Relaxed structures from a DFT study of Ti(CH3CH(CH3)OH)(CH3CH(CH3)O)2(NH2) adsorbed on N/Ti-terminated TiN(100)

They can include metastable forms and reference structures, such as a clean host or a free molecule. Learned potentials proposed many of the starting structures, and made any amorphous part.

A slab (C9H24N61O3Ti61), relaxed in rev-vdW-DF2 with the first 60 atoms held:
158
Lattice="12.3329 0 0 -5.8037 10.882 0 0 0 25" pbc="T T F"
N 0.01 0 6
Ti 7.627 0.363 6
N 2.912 0.726 6
Ti 10.529 1.088 6
N 5.814 1.451 6
Ti 1.098 1.814 6
N 8.716 2.176 6
Ti 4 2.539 6
N -0.715 2.902 6
Ti 6.902 3.265 6
N 2.186 3.627 6
Ti 9.804 3.99 6
N 5.088 4.353 6
Ti 0.373 4.715 6
N 7.99 5.078 6
Ti 3.275 5.441 6
N -1.441 5.804 6
Ti 6.177 6.167 6
N 1.461 6.529 6
Ti -3.255 6.892 6
N 4.363 7.255 6
Ti -0.353 7.617 6
N 7.265 7.98 6
Ti 2.549 8.343 6
N -2.166 8.706 6
Ti 5.451 9.068 6
N 0.736 9.431 6
Ti -3.98 9.794 6
N 3.637 10.156 6
Ti -1.078 10.519 6
Ti 0.01 0 8.115
N 7.627 0.363 8.115
Ti 2.912 0.726 8.115
N 10.529 1.088 8.115
Ti 5.814 1.451 8.115
N 1.098 1.814 8.115
Ti 8.716 2.176 8.115
N 4 2.539 8.115
Ti -0.715 2.902 8.115
N 6.902 3.265 8.115
Ti 2.186 3.627 8.115
N 9.804 3.99 8.115
Ti 5.088 4.353 8.115
N 0.373 4.715 8.115
Ti 7.99 5.078 8.115
N 3.275 5.441 8.115
Ti -1.441 5.804 8.115
N 6.177 6.167 8.115
Ti 1.461 6.529 8.115
N -3.255 6.892 8.115
Ti 4.363 7.255 8.115
N -0.353 7.617 8.115
Ti 7.265 7.98 8.115
N 2.549 8.343 8.115
Ti -2.166 8.706 8.115
N 5.451 9.068 8.115
Ti 0.736 9.431 8.115
N -3.98 9.794 8.115
Ti 3.637 10.156 8.115
N -1.078 10.519 8.115
N 0.008 0.002 10.242
Ti 7.619 0.394 10.233
N 2.914 0.729 10.243
Ti 10.512 1.1 10.236
N 5.816 1.455 10.245
Ti 1.098 1.814 10.218
Ti 4.031 2.545 10.233
N -0.719 2.905 10.245
N 2.192 3.623 10.241
Ti 9.779 3.98 10.242
Ti 0.374 4.718 10.217
N 7.984 5.07 10.242
Ti 3.292 5.427 10.236
N -1.444 5.8 10.237
Ti 6.179 6.142 10.232
N 1.465 6.527 10.242
Ti -3.263 6.881 10.22
N 4.365 7.252 10.245
Ti -0.355 7.618 10.212
N 7.263 7.977 10.234
Ti 2.547 8.341 10.212
N -2.164 8.71 10.242
Ti 5.455 9.069 10.212
N 0.738 9.435 10.243
Ti -3.979 9.791 10.212
N 3.633 10.158 10.247
Ti -1.063 10.542 10.223
N 8.713 2.178 10.264
N 5.091 4.351 10.266
Ti 6.897 3.256 10.391
Ti 0.007 0 12.23
Ti 2.887 0.718 12.228
Ti -0.695 2.91 12.234
Ti 2.176 3.618 12.232
Ti -1.409 5.814 12.22
Ti 1.467 6.529 12.231
Ti 4.365 7.271 12.233
Ti 7.255 8.008 12.222
Ti -2.165 8.711 12.222
Ti 0.741 9.408 12.228
Ti 3.638 10.133 12.233
Ti 8.018 5.17 12.287
N 7.633 0.329 12.372
N 10.548 1.073 12.385
Ti 5.771 1.386 12.364
N 1.094 1.812 12.399
Ti 8.774 2.132 12.384
N 3.972 2.526 12.366
N 6.905 3.27 12.427
N 9.827 4.009 12.406
Ti 5.032 4.387 12.389
N 0.377 4.719 12.396
N 3.258 5.457 12.39
N 6.18 6.195 12.377
N -3.241 6.918 12.372
N -0.349 7.616 12.394
N 2.55 8.339 12.393
N 5.452 9.07 12.395
N -3.984 9.796 12.392
N -1.099 10.486 12.367
Ti 6.837 3.156 14.342
H 9.092 4.403 14.422
N 5.817 1.415 14.583
O 8.595 2.254 14.551
O 5.244 4.27 14.56
H 2.493 4.394 14.634
O 8.258 4.914 14.609
H 11.191 1.641 14.752
H 7.876 7.697 14.828
H 6.29 0.558 14.88
H 4.861 1.402 14.947
H -2.142 6.827 14.903
H 9.099 0.392 15.267
H 6.503 6.653 15.312
H 3.1 2.924 15.467
C 3.02 4.02 15.527
C 9.191 1.458 15.571
C 4.4 4.665 15.635
H 4.271 5.766 15.569
C 7.507 6.998 15.597
C 10.672 1.8 15.708
C 8.464 5.832 15.746
C -2.411 6.249 15.802
H -1.742 5.378 15.882
H 10.795 2.853 16.011
H 2.404 4.279 16.402
H 11.15 1.164 16.469
H 7.441 7.548 16.547
H 8.209 5.247 16.649
H -2.241 6.886 16.683
H 7.391 1.415 16.806
C 8.46 1.66 16.897
C 5.063 4.32 16.967
H 6.054 4.791 17.048
H 5.184 3.228 17.06
H 8.553 2.711 17.224
H 8.894 1.024 17.683
H 4.453 4.67 17.813

A slab (C9H24N61O3Ti61), relaxed in rev-vdW-DF2 with the first 60 atoms held:
158
Lattice="12.3329 0 0 -5.8037 10.882 0 0 0 25" pbc="T T F"
N 0.01 0 6
Ti 7.627 0.363 6
N 2.912 0.726 6
Ti 10.529 1.088 6
N 5.814 1.451 6
Ti 1.098 1.814 6
N 8.716 2.176 6
Ti 4 2.539 6
N -0.715 2.902 6
Ti 6.902 3.265 6
N 2.186 3.627 6
Ti 9.804 3.99 6
N 5.088 4.353 6
Ti 0.373 4.715 6
N 7.99 5.078 6
Ti 3.275 5.441 6
N -1.441 5.804 6
Ti 6.177 6.167 6
N 1.461 6.529 6
Ti -3.255 6.892 6
N 4.363 7.255 6
Ti -0.353 7.617 6
N 7.265 7.98 6
Ti 2.549 8.343 6
N -2.166 8.706 6
Ti 5.451 9.068 6
N 0.736 9.431 6
Ti -3.98 9.794 6
N 3.637 10.156 6
Ti -1.078 10.519 6
Ti 0.01 0 8.115
N 7.627 0.363 8.115
Ti 2.912 0.726 8.115
N 10.529 1.088 8.115
Ti 5.814 1.451 8.115
N 1.098 1.814 8.115
Ti 8.716 2.176 8.115
N 4 2.539 8.115
Ti -0.715 2.902 8.115
N 6.902 3.265 8.115
Ti 2.186 3.627 8.115
N 9.804 3.99 8.115
Ti 5.088 4.353 8.115
N 0.373 4.715 8.115
Ti 7.99 5.078 8.115
N 3.275 5.441 8.115
Ti -1.441 5.804 8.115
N 6.177 6.167 8.115
Ti 1.461 6.529 8.115
N -3.255 6.892 8.115
Ti 4.363 7.255 8.115
N -0.353 7.617 8.115
Ti 7.265 7.98 8.115
N 2.549 8.343 8.115
Ti -2.166 8.706 8.115
N 5.451 9.068 8.115
Ti 0.736 9.431 8.115
N -3.98 9.794 8.115
Ti 3.637 10.156 8.115
N -1.078 10.519 8.115
N 0.01 -0.001 10.243
Ti 7.613 0.337 10.235
N 2.915 0.723 10.243
Ti 10.524 1.094 10.214
N 5.813 1.443 10.245
Ti 1.09 1.814 10.213
N 8.714 2.177 10.244
Ti 4.007 2.538 10.212
N -0.715 2.907 10.246
Ti 6.905 3.261 10.211
N 2.183 3.628 10.24
Ti 9.821 4.014 10.236
N 5.091 4.351 10.24
Ti 0.36 4.739 10.239
N 7.995 5.082 10.245
Ti 3.271 5.443 10.222
Ti 6.18 6.161 10.212
N 1.459 6.53 10.241
Ti -3.221 6.901 10.232
N 4.362 7.257 10.237
N 7.268 7.978 10.242
Ti 2.523 8.342 10.232
N -2.166 8.706 10.244
Ti 5.447 9.076 10.213
Ti -3.964 9.784 10.222
N 3.634 10.156 10.242
Ti -1.07 10.486 10.234
N -1.437 5.81 10.263
N 0.732 9.424 10.269
Ti -0.359 7.62 10.39
Ti 2.906 0.743 12.227
Ti 5.802 1.467 12.234
Ti 8.711 2.179 12.225
Ti -0.709 2.879 12.236
Ti 2.196 3.595 12.222
Ti 5.092 4.351 12.231
Ti 7.966 5.078 12.233
Ti 4.389 7.262 12.221
Ti 7.245 7.975 12.226
Ti 3.655 10.156 12.231
Ti -5.793 10.88 12.233
Ti 1.547 6.509 12.284
N 7.638 0.385 12.382
N 10.529 1.088 12.396
N 1.098 1.809 12.392
N 4 2.54 12.397
N 6.898 3.265 12.389
N 9.785 3.968 12.381
N 0.391 4.689 12.413
N 3.296 5.432 12.375
Ti -1.482 5.748 12.385
N 6.175 6.165 12.396
N -3.287 6.886 12.37
N -0.347 7.611 12.431
N 2.58 8.342 12.379
Ti -2.232 8.748 12.36
N 5.453 9.07 12.393
Ti 0.776 9.479 12.396
N -4.01 9.811 12.367
N -1.085 10.548 12.377
H 0.857 5.365 14.337
Ti -0.434 7.651 14.346
O -1.395 5.929 14.549
O 1.311 6.213 14.611
N -2.163 8.709 14.561
O 0.669 9.256 14.584
H 10.303 3.337 14.739
H 8.235 0.369 14.75
H 3.136 5.284 14.835
H 3.334 7.804 14.899
H -3.021 8.258 14.889
H -2.159 9.676 14.895
H 5.786 0.21 15.203
H 9.036 5.441 15.158
C -2.252 5.346 15.528
C 2.474 5.902 15.467
C 0.668 10.295 15.567
C 7.869 0.007 15.72
C -1.928 3.865 15.698
C 3.162 7.203 15.806
H -0.898 3.738 16.07
H 2.768 10.135 16.107
H 4.13 6.992 16.284
H 7.848 0.855 16.422
H 9.717 3.398 16.421
H 1.504 4.185 16.381
H 2.554 7.803 16.498
C 2.009 5.117 16.678
H -2.381 7.15 16.755
H -0.87 9.358 16.806
C -2.132 6.085 16.86
C 0.143 9.773 16.905
H -1.102 6.003 17.246
H 2.878 4.844 17.296
H 1.319 5.713 17.295
H 0.809 8.986 17.296
H -2.808 5.645 17.608
H 0.11 10.584 17.648

A slab (C9H24N61O3Ti61), relaxed in rev-vdW-DF2 with the first 60 atoms held:
158
Lattice="12.3329 0 0 -5.8037 10.882 0 0 0 25" pbc="T T F"
N 0.01 0 6
Ti 7.627 0.363 6
N 2.912 0.726 6
Ti 10.529 1.088 6
N 5.814 1.451 6
Ti 1.098 1.814 6
N 8.716 2.176 6
Ti 4 2.539 6
N -0.715 2.902 6
Ti 6.902 3.265 6
N 2.186 3.627 6
Ti 9.804 3.99 6
N 5.088 4.353 6
Ti 0.373 4.715 6
N 7.99 5.078 6
Ti 3.275 5.441 6
N -1.441 5.804 6
Ti 6.177 6.167 6
N 1.461 6.529 6
Ti -3.255 6.892 6
N 4.363 7.255 6
Ti -0.353 7.617 6
N 7.265 7.98 6
Ti 2.549 8.343 6
N -2.166 8.706 6
Ti 5.451 9.068 6
N 0.736 9.431 6
Ti -3.98 9.794 6
N 3.637 10.156 6
Ti -1.078 10.519 6
Ti 0.01 0 8.115
N 7.627 0.363 8.115
Ti 2.912 0.726 8.115
N 10.529 1.088 8.115
Ti 5.814 1.451 8.115
N 1.098 1.814 8.115
Ti 8.716 2.176 8.115
N 4 2.539 8.115
Ti -0.715 2.902 8.115
N 6.902 3.265 8.115
Ti 2.186 3.627 8.115
N 9.804 3.99 8.115
Ti 5.088 4.353 8.115
N 0.373 4.715 8.115
Ti 7.99 5.078 8.115
N 3.275 5.441 8.115
Ti -1.441 5.804 8.115
N 6.177 6.167 8.115
Ti 1.461 6.529 8.115
N -3.255 6.892 8.115
Ti 4.363 7.255 8.115
N -0.353 7.617 8.115
Ti 7.265 7.98 8.115
N 2.549 8.343 8.115
Ti -2.166 8.706 8.115
N 5.451 9.068 8.115
Ti 0.736 9.431 8.115
N -3.98 9.794 8.115
Ti 3.637 10.156 8.115
N -1.078 10.519 8.115
Ti 7.63 0.337 10.239
N 2.915 0.725 10.241
Ti 10.523 1.076 10.221
N 5.819 1.45 10.245
Ti 1.095 1.814 10.21
N 8.714 2.173 10.242
Ti 4 2.539 10.219
N -0.713 2.906 10.245
Ti 6.903 3.267 10.216
N 2.188 3.631 10.243
Ti 9.806 3.989 10.21
N 5.082 4.356 10.241
Ti 0.386 4.738 10.223
N 7.987 5.081 10.241
Ti 3.266 5.471 10.233
N -1.438 5.809 10.242
Ti 6.156 6.175 10.236
N 1.464 6.533 10.245
Ti -3.255 6.889 10.212
Ti -0.321 7.625 10.233
N 7.262 7.981 10.245
N -2.162 8.703 10.246
Ti 5.428 9.058 10.232
Ti -3.981 9.798 10.211
N 3.634 10.148 10.24
Ti -1.059 10.51 10.236
N -5.796 10.879 10.235
N 4.36 7.256 10.268
N 0.738 9.429 10.264
Ti 2.545 8.334 10.392
Ti 0.04 0.008 12.22
Ti 2.914 0.723 12.23
Ti 5.811 1.473 12.235
Ti 8.709 2.211 12.225
Ti -0.713 2.906 12.228
Ti 2.191 3.602 12.228
Ti 5.086 4.338 12.233
Ti 7.989 5.084 12.23
Ti -1.464 5.797 12.227
Ti 7.279 7.989 12.232
Ti -2.187 8.696 12.233
Ti 3.699 10.215 12.285
N 7.634 0.394 12.407
N 10.545 1.107 12.377
N 1.102 1.811 12.39
N 4 2.535 12.399
N 6.903 3.272 12.394
N 9.8 3.994 12.391
N 0.354 4.683 12.367
N 3.276 5.41 12.366
N 6.2 6.159 12.387
Ti 1.424 6.463 12.362
N -3.257 6.891 12.392
Ti 4.421 7.219 12.394
N -0.385 7.608 12.371
N 2.553 8.348 12.431
N 5.474 9.082 12.376
Ti 0.673 9.466 12.384
N -3.978 9.796 12.395
N -1.099 10.529 12.384
Ti 2.487 8.254 14.347
H 2.591 10.87 14.422
H 5.736 5.058 14.633
N 1.424 6.534 14.571
O 4.199 7.339 14.566
O 0.865 9.373 14.551
O 3.405 10.335 14.631
H 4.915 0.51 14.741
H 10.376 1.137 14.828
H 5.934 9.87 14.765
H 1.859 5.685 14.941
H 0.446 6.554 14.869
H -1.04 8.956 15.203
H 4.097 4.747 15.301
C 10.131 0.263 15.457
C 5.062 5.247 15.483
C -0.145 9.52 15.546
C 5.279 0.108 15.698
C 4.867 6.75 15.678
C 5.582 10.335 15.7
H 5.868 7.223 15.75
H 6.15 0.697 16.027
H 12.175 0.115 16.086
H 4.478 0.227 16.445
H 5.523 4.8 16.378
H 5.413 9.535 16.434
H 8.519 1.285 16.496
C 9.424 0.7 16.724
H 0.6 7.877 16.777
C 0.325 8.936 16.878
H 3.122 6.503 16.953
C 4.087 7.033 16.962
H 3.886 8.111 17.076
H 1.204 9.493 17.245
H 10.096 1.339 17.317
H 3.336 10.715 17.34
H -0.467 9.017 17.637
H 4.653 6.704 17.847

A slab (C9H24N61O3Ti61), relaxed in rev-vdW-DF2 with the first 60 atoms held:
158
Lattice="12.3329 0 0 -5.8037 10.882 0 0 0 25" pbc="T T F"
N 0.01 0 6
Ti 7.627 0.363 6
N 2.912 0.726 6
Ti 10.529 1.088 6
N 5.814 1.451 6
Ti 1.098 1.814 6
N 8.716 2.176 6
Ti 4 2.539 6
N -0.715 2.902 6
Ti 6.902 3.265 6
N 2.186 3.627 6
Ti 9.804 3.99 6
N 5.088 4.353 6
Ti 0.373 4.715 6
N 7.99 5.078 6
Ti 3.275 5.441 6
N -1.441 5.804 6
Ti 6.177 6.167 6
N 1.461 6.529 6
Ti -3.255 6.892 6
N 4.363 7.255 6
Ti -0.353 7.617 6
N 7.265 7.98 6
Ti 2.549 8.343 6
N -2.166 8.706 6
Ti 5.451 9.068 6
N 0.736 9.431 6
Ti -3.98 9.794 6
N 3.637 10.156 6
Ti -1.078 10.519 6
Ti 0.01 0 8.115
N 7.627 0.363 8.115
Ti 2.912 0.726 8.115
N 10.529 1.088 8.115
Ti 5.814 1.451 8.115
N 1.098 1.814 8.115
Ti 8.716 2.176 8.115
N 4 2.539 8.115
Ti -0.715 2.902 8.115
N 6.902 3.265 8.115
Ti 2.186 3.627 8.115
N 9.804 3.99 8.115
Ti 5.088 4.353 8.115
N 0.373 4.715 8.115
Ti 7.99 5.078 8.115
N 3.275 5.441 8.115
Ti -1.441 5.804 8.115
N 6.177 6.167 8.115
Ti 1.461 6.529 8.115
N -3.255 6.892 8.115
Ti 4.363 7.255 8.115
N -0.353 7.617 8.115
Ti 7.265 7.98 8.115
N 2.549 8.343 8.115
Ti -2.166 8.706 8.115
N 5.451 9.068 8.115
Ti 0.736 9.431 8.115
N -3.98 9.794 8.115
Ti 3.637 10.156 8.115
N -1.078 10.519 8.115
Ti 7.621 0.35 10.223
N 2.916 0.724 10.241
Ti 10.527 1.089 10.21
N 5.813 1.447 10.237
Ti 1.096 1.81 10.215
N 8.72 2.18 10.239
Ti 4.004 2.54 10.214
N -0.712 2.907 10.242
Ti 6.906 3.262 10.213
N 2.183 3.629 10.246
Ti 9.818 4.015 10.23
N 5.086 4.355 10.244
Ti 0.37 4.748 10.234
N 7.992 5.083 10.24
Ti 3.257 5.452 10.228
Ti 6.176 6.163 10.214
Ti -3.227 6.9 10.229
N 4.36 7.257 10.246
N 7.267 7.977 10.244
Ti 2.521 8.329 10.241
Ti 5.45 9.073 10.212
N 0.73 9.421 10.248
Ti -3.962 9.783 10.235
N 3.634 10.152 10.243
Ti -1.074 10.494 10.234
N -5.791 10.88 10.242
N -1.439 5.807 10.255
N 1.457 6.531 10.254
N -2.165 8.705 10.26
Ti -0.365 7.606 10.386
Ti 2.911 0.743 12.23
Ti 5.805 1.481 12.221
Ti 8.719 2.173 12.219
Ti -0.706 2.878 12.229
Ti 2.192 3.609 12.232
Ti 5.085 4.357 12.234
Ti 7.967 5.076 12.227
Ti 4.377 7.262 12.234
Ti 7.245 7.972 12.231
Ti 3.666 10.158 12.23
Ti -5.79 10.879 12.233
Ti 0.785 9.504 12.295
N 7.641 0.38 12.383
N 10.534 1.085 12.391
N 1.101 1.81 12.397
N 4.003 2.542 12.393
N 6.901 3.266 12.396
N 9.786 3.951 12.36
N 0.381 4.682 12.369
N 3.294 5.429 12.386
Ti -1.486 5.744 12.377
N 6.172 6.166 12.392
Ti 1.516 6.494 12.376
N -3.291 6.883 12.364
N -0.362 7.619 12.431
N 2.569 8.358 12.396
Ti -2.227 8.741 12.372
N 5.453 9.07 12.393
N -4.001 9.806 12.387
N -1.074 10.548 12.384
Ti -0.511 7.423 14.342
O -1.423 5.736 14.536
N 1.388 6.642 14.609
O -2.049 8.689 14.551
O 0.477 9.476 14.619
H -0.386 9.963 14.636
H 8.834 4.072 14.706
H 2.418 0.113 14.812
H 7.338 1.056 14.78
H -1.037 3.749 14.863
H 2.208 7.198 14.867
H 1.52 5.708 15.004
H -4.062 8.605 14.964
H 2.383 9.667 15.3
C -1.512 4.602 15.397
C -3.122 8.935 15.457
C 7.095 0.598 15.749
C 9.36 4.248 15.655
C 1.387 9.969 15.668
C -3.23 10.429 15.744
H 6.08 0.908 16.052
H 8.846 5.055 16.2
H -2.312 10.798 16.233
H 9.293 3.328 16.257
H -4.083 10.641 16.407
H 7.801 0.978 16.503
H 0.308 5.024 16.534
H -2.878 7.061 16.507
C -0.758 4.823 16.706
C -2.941 8.131 16.738
H 1.092 8.187 16.876
C 1.074 9.281 16.986
H -0.837 3.926 17.339
H -1.185 5.671 17.265
H -2.019 8.436 17.262
H -3.788 8.29 17.423
H 0.086 9.589 17.36
H 1.825 9.563 17.74
